Relaxed structures: Fm-3m LaH2(111) on P63/mmc Er(0001)

7 cells of LaH2(111) on 9 of Er(0001), with [3-1-2] along [11-20]; the film is strained by +1.3% and +1.3% in the plane and −0.2% along its normal. The learned potential PET-MAD placed the film on the substrate, for up to three pairs of terminations. DFT then relaxed up to 6 Å on each side of the interface, with the rest of the substrate held and the rest of the film rigid, and the same atoms of each slab alone.

The interface (45 Er, 56 H and 28 La atoms), relaxed in r2SCAN+rVV10:
129
Lattice="10.7054 0 0 -5.3527 9.2712 0 0 0 38.4" pbc="T T F"
Er 1.785 1.017 6.705
Er 5.353 1.017 6.705
Er 8.922 1.017 6.705
Er 0.001 4.107 6.705
Er 3.569 4.107 6.705
Er 7.138 4.107 6.705
Er -1.784 7.197 6.705
Er 1.785 7.197 6.705
Er 5.353 7.197 6.705
Er 0.001 2.058 9.479
Er 3.569 2.058 9.479
Er 7.138 2.058 9.479
Er -1.784 5.148 9.479
Er 1.785 5.148 9.479
Er 5.353 5.148 9.479
Er -3.568 8.238 9.479
Er 0.001 8.238 9.479
Er 3.569 8.238 9.479
Er 1.784 1.03 12.367
Er 5.353 1.03 12.367
Er 8.921 1.03 12.367
Er 0 4.12 12.367
Er 3.569 4.12 12.367
Er 7.137 4.12 12.367
Er -1.784 7.211 12.367
Er 1.784 7.211 12.367
Er 5.353 7.211 12.367
Er 0.007 2.076 15.129
Er 7.203 2.131 15.134
Er 1.82 5.053 15.131
Er -0.004 8.242 15.128
Er -3.677 8.268 15.145
Er 3.648 1.962 15.223
Er 5.351 5.148 15.198
Er -1.748 5.266 15.225
Er 3.459 8.223 15.182
Er 5.824 0.943 17.947
Er 9.127 0.984 17.861
Er 1.732 1.213 17.916
Er -0.111 4.017 17.938
Er 1.513 6.872 17.857
Er -1.95 7.636 17.928
Er 3.692 3.911 18.068
Er 7.232 4.306 18.065
Er 5.104 7.165 18.066
H -0.007 2.03 19.419
H 0.7 5.869 19.789
H 6.791 0.697 20.004
H -2.359 8.602 19.961
H 3.746 3.404 20.243
H 4.627 7.275 20.245
H 7.549 4.575 20.255
La 4.508 1.143 20.948
La -1.593 6.355 20.933
La 2.281 7.736 20.923
La 8.305 2.424 20.985
La 1.509 3.794 21.001
La 5.31 5.079 21.034
La -4.605 9.002 20.997
H 9.14 0.222 21.745
H -0.819 4.167 21.748
H -0.048 8.162 21.725
H 2.22 1.563 21.757
H 6.065 2.838 21.808
H 2.977 5.551 21.793
H -3.83 6.859 21.803
H 4.512 1.095 23.387
H 8.341 2.422 23.436
H 1.475 3.752 23.445
H -1.578 6.382 23.379
H 2.24 7.741 23.364
H -4.642 9.043 23.441
H 5.292 5.077 23.488
La 9.128 0.224 24.214
La 2.226 1.551 24.22
La 6.051 2.864 24.227
La -0.823 4.179 24.213
La 2.995 5.527 24.222
La -3.874 6.843 24.226
La -0.058 8.161 24.188
H 6.82 0.659 25.011
H -0.062 1.984 25.011
H 3.761 3.308 25.011
H 7.584 4.632 25.011
H 0.702 5.957 25.011
H 4.526 7.281 25.011
H -2.356 8.606 25.011
H 9.115 0.217 26.659
H 2.233 1.542 26.659
H 6.056 2.866 26.659
H -0.826 4.191 26.659
H 2.997 5.515 26.659
H -3.885 6.84 26.659
H -0.061 8.164 26.659
La 6.821 0.661 27.46
La -0.061 1.985 27.46
La 3.762 3.31 27.46
La 7.586 4.634 27.46
La 0.704 5.959 27.46
La 4.527 7.283 27.46
La -2.355 8.607 27.46
H 4.524 1.1 28.283
H 8.347 2.425 28.283
H 1.465 3.749 28.283
H 5.289 5.074 28.283
H -1.593 6.398 28.283
H 2.23 7.723 28.283
H -4.652 9.047 28.283
H 6.822 0.653 29.943
H -0.06 1.977 29.943
H 3.764 3.302 29.943
H 7.587 4.626 29.943
H 0.705 5.951 29.943
H 4.528 7.275 29.943
H -2.354 8.6 29.943
La 4.529 1.101 30.63
La 8.352 2.425 30.63
La 1.47 3.75 30.63
La 5.293 5.074 30.63
La -1.589 6.399 30.63
La 2.235 7.723 30.63
La -4.647 9.047 30.63
H 9.116 0.214 31.497
H 2.234 1.538 31.497
H 6.058 2.863 31.497
H -0.824 4.187 31.497
H 2.999 5.511 31.497
H -3.883 6.836 31.497
H -0.06 8.16 31.497

The strained slab of Fm-3m LaH2(111) alone (56 H and 28 La atoms), relaxed in r2SCAN+rVV10:
84
Lattice="10.7054 0 0 -5.3527 9.2712 0 0 0 25.6" pbc="T T F"
H 6.829 0.656 7.138
H -0.053 1.981 7.138
H 3.77 3.305 7.138
H 7.594 4.63 7.138
H 0.712 5.955 7.138
H 4.535 7.279 7.138
H -2.347 8.603 7.138
La 4.536 1.1 8.041
La 8.36 2.425 8.041
La 1.478 3.749 8.042
La 5.301 5.074 8.041
La -1.581 6.398 8.041
La 2.242 7.723 8.041
La -4.64 9.047 8.041
H 9.123 0.216 8.7
H 2.241 1.541 8.7
H 6.064 2.865 8.7
H -0.818 4.189 8.7
H 3.006 5.514 8.7
H -3.876 6.838 8.7
H -0.053 8.163 8.7
H 4.533 1.098 10.372
H 8.357 2.422 10.372
H 1.475 3.747 10.372
H 5.298 5.071 10.372
H -1.584 6.396 10.372
H 2.239 7.72 10.372
H -4.643 9.044 10.372
La 9.12 0.217 11.16
La 2.238 1.541 11.16
La 6.062 2.866 11.16
La -0.821 4.19 11.16
La 3.003 5.514 11.16
La -3.879 6.839 11.16
La -0.056 8.163 11.16
H 6.828 0.657 11.973
H -0.054 1.982 11.973
H 3.769 3.306 11.973
H 7.592 4.631 11.973
H 0.71 5.955 11.973
H 4.534 7.28 11.973
H -2.348 8.604 11.973
H 9.123 0.216 13.621
H 2.24 1.54 13.621
H 6.064 2.865 13.621
H -0.818 4.189 13.621
H 3.005 5.514 13.621
H -3.877 6.838 13.621
H -0.054 8.162 13.621
La 6.829 0.659 14.423
La -0.053 1.984 14.423
La 3.77 3.308 14.423
La 7.594 4.633 14.423
La 0.712 5.957 14.423
La 4.535 7.282 14.423
La -2.347 8.606 14.423
H 4.532 1.099 15.245
H 8.355 2.423 15.245
H 1.473 3.748 15.245
H 5.296 5.072 15.245
H -1.586 6.397 15.245
H 2.238 7.721 15.245
H -4.644 9.046 15.245
H 6.83 0.651 16.905
H -0.052 1.976 16.905
H 3.771 3.3 16.905
H 7.595 4.625 16.905
H 0.713 5.949 16.905
H 4.536 7.274 16.905
H -2.346 8.598 16.905
La 4.537 1.099 17.592
La 8.36 2.424 17.592
La 1.478 3.748 17.592
La 5.301 5.072 17.592
La -1.581 6.397 17.592
La 2.243 7.721 17.592
La -4.64 9.046 17.592
H 9.124 0.212 18.459
H 2.242 1.537 18.459
H 6.066 2.861 18.459
H -0.817 4.185 18.459
H 3.007 5.51 18.459
H -3.875 6.834 18.459
H -0.052 8.159 18.459
